Relaxed crystal structures

InTe5 (Cm), relaxed in r2SCAN+rVV10:
{"group": "Cm", "cell": {"a": 7.646, "b": 4.275, "c": 11.483, "beta": 91.01}, "sites": [["In", "2a", 0, 0, 0], ["Te", "2a", 0.0676, 0, 0.4991], ["Te", "2a", 0.3209, 0, 0.8567], ["Te", "2a", 0.3675, 0, 0.3366], ["Te", "2a", 0.6576, 0, 0.1462], ["Te", "2a", 0.7026, 0, 0.6614]]}

Y6In2O (Fm-3m), relaxed in r2SCAN+rVV10:
{"group": "Fm-3m", "cell": {"a": 9.655}, "sites": [["Y", "24e", 0.2475, 0, 0], ["In", "8c", 0.25, 0.25, 0.25], ["O", "4a", 0, 0, 0]]}

Y6In2O (Fm-3m), relaxed in PBEsol:
{"group": "Fm-3m", "cell": {"a": 9.561}, "sites": [["Y", "24e", 0.2464, 0, 0], ["In", "8c", 0.25, 0.25, 0.25], ["O", "4a", 0, 0, 0]]}

DyNi2In (Pmma), relaxed in r2SCAN+rVV10:
{"group": "Pmma", "cell": {"a": 5.026, "b": 3.959, "c": 6.928}, "sites": [["Dy", "2e", 0.25, 0, 0.2665], ["Ni", "2b", 0, 0.5, 0], ["Ni", "2e", 0.25, 0, 0.888], ["In", "2f", 0.25, 0.5, 0.6459]]}

YNiIn2 (Cmcm), relaxed in r2SCAN+rVV10:
{"group": "Cmcm", "cell": {"a": 4.295, "b": 10.414, "c": 7.268}, "sites": [["Y", "4c", 0, 0.0678, 0.25], ["Ni", "4c", 0, 0.7875, 0.25], ["In", "8f", 0, 0.3556, 0.0496]]}

ScMgIn (P63/mmc), relaxed in r2SCAN+rVV10:
{"group": "P6_3/mmc", "cell": {"a": 4.984, "c": 6.092}, "sites": [["Sc", "2c", "1/3", "2/3", 0.25], ["Mg", "2a", 0, 0, 0], ["In", "2d", "1/3", "2/3", 0.75]]}

ScMgIn (P-62m), relaxed in r2SCAN+rVV10:
{"group": "P-62m", "cell": {"a": 7.245, "c": 4.475}, "sites": [["Sc", "3f", 0.5624, 0, 0], ["Mg", "3g", 0.2432, 0, 0.5], ["In", "2d", "1/3", "2/3", 0.5], ["In", "1a", 0, 0, 0]]}

ZrCu8In3 (R3m), relaxed in r2SCAN+rVV10:
{"group": "R3m", "cell": {"a": 4.957, "c": 24.386}, "sites": [["Zr", "3a", 0, 0, 0], ["Cu", "3a", 0, 0, 0.1877], ["Cu", "3a", 0, 0, 0.6875], ["Cu", "9b", 0.1667, 0.8333, 0.2709], ["Cu", "9b", 0.1668, 0.8332, 0.771], ["In", "3a", 0, 0, 0.3755], ["In", "3a", 0, 0, 0.4996], ["In", "3a", 0, 0, 0.8756]]}

ZrCu4In (F-43m), relaxed in r2SCAN+rVV10:
{"group": "F-43m", "cell": {"a": 7.013}, "sites": [["Zr", "4a", 0, 0, 0], ["In", "4c", 0.25, 0.25, 0.25], ["Cu", "16e", 0.6253, 0.6253, 0.6253]]}
